Relaxed crystal structures

K2LiCrH6 (P-3m1), relaxed in r2SCAN:
{"group": "P-3m1", "cell": {"a": 5.71, "c": 4.943}, "sites": [["K", "2d", "1/3", "2/3", 0.2673], ["Li", "1a", 0, 0, 0], ["Cr", "1b", 0, 0, 0.5], ["H", "6i", 0.1392, 0.8608, 0.7153]]}

KLaRuH6 (F-43m), relaxed in r2SCAN:
{"group": "F-43m", "cell": {"a": 7.536}, "sites": [["Ru", "4a", 0, 0, 0], ["K", "4c", 0.25, 0.25, 0.25], ["La", "4d", 0.75, 0.75, 0.75], ["H", "24f", 0.2276, 0, 0]]}

Sr2RuH6 (Fm-3m), relaxed in r2SCAN:
{"group": "Fm-3m", "cell": {"a": 7.591}, "sites": [["Ru", "4a", 0, 0, 0], ["Sr", "8c", 0.25, 0.25, 0.25], ["H", "24e", 0.2261, 0, 0]]}

LaYH4 (P4/mmm), relaxed in r2SCAN:
{"group": "P4/mmm", "cell": {"a": 3.814, "c": 5.516}, "sites": [["Y", "1a", 0, 0, 0], ["La", "1d", 0.5, 0.5, 0.5], ["H", "4i", 0, 0.5, 0.2257]]}

CaYH4 (P4/mmm), relaxed in r2SCAN:
{"group": "P4/mmm", "cell": {"a": 3.725, "c": 5.328}, "sites": [["Y", "1a", 0, 0, 0], ["Ca", "1d", 0.5, 0.5, 0.5], ["H", "4i", 0, 0.5, 0.2394]]}

CaH2 (Fm-3m), relaxed in r2SCAN:
{"group": "Fm-3m", "cell": {"a": 5.414}, "sites": [["Ca", "4a", 0, 0, 0], ["H", "8c", 0.25, 0.25, 0.25]]}

CeYH4 (P4/mmm), relaxed in r2SCAN:
{"group": "P4/mmm", "cell": {"a": 3.785, "c": 5.441}, "sites": [["Y", "1a", 0, 0, 0], ["Ce", "1d", 0.5, 0.5, 0.5], ["H", "4i", 0, 0.5, 0.2311]]}

Ca2RuH6 (Fm-3m), relaxed in r2SCAN:
{"group": "Fm-3m", "cell": {"a": 7.186}, "sites": [["Ru", "4a", 0, 0, 0], ["Ca", "8c", 0.25, 0.25, 0.25], ["H", "24e", 0.237, 0, 0]]}

LaYH4 (I41/amd), relaxed in r2SCAN:
{"group": "I4_1/amd", "origin": 1, "cell": {"a": 5.451, "c": 10.81}, "sites": [["Y", "4a", 0, 0, 0], ["La", "4b", 0, 0, 0.5], ["H", "16f", 0.229, 0.25, 0.125]]}

LaYH4 (P4/nmm), relaxed in r2SCAN:
{"group": "P4/nmm", "origin": 2, "cell": {"a": 3.817, "c": 11.01}, "sites": [["Y", "2c", 0.25, 0.25, 0.1156], ["La", "2c", 0.25, 0.25, 0.6348], ["H", "2a", 0.75, 0.25, 0], ["H", "2b", 0.75, 0.25, 0.5], ["H", "4f", 0.75, 0.25, 0.2283]]}

LaYH4 (R-3m), relaxed in r2SCAN:
{"group": "R-3m", "cell": {"a": 3.829, "c": 18.992}, "sites": [["Y", "3a", 0, 0, 0], ["La", "3b", 0, 0, 0.5], ["H", "6c", 0, 0, 0.1174], ["H", "6c", 0, 0, 0.37]]}
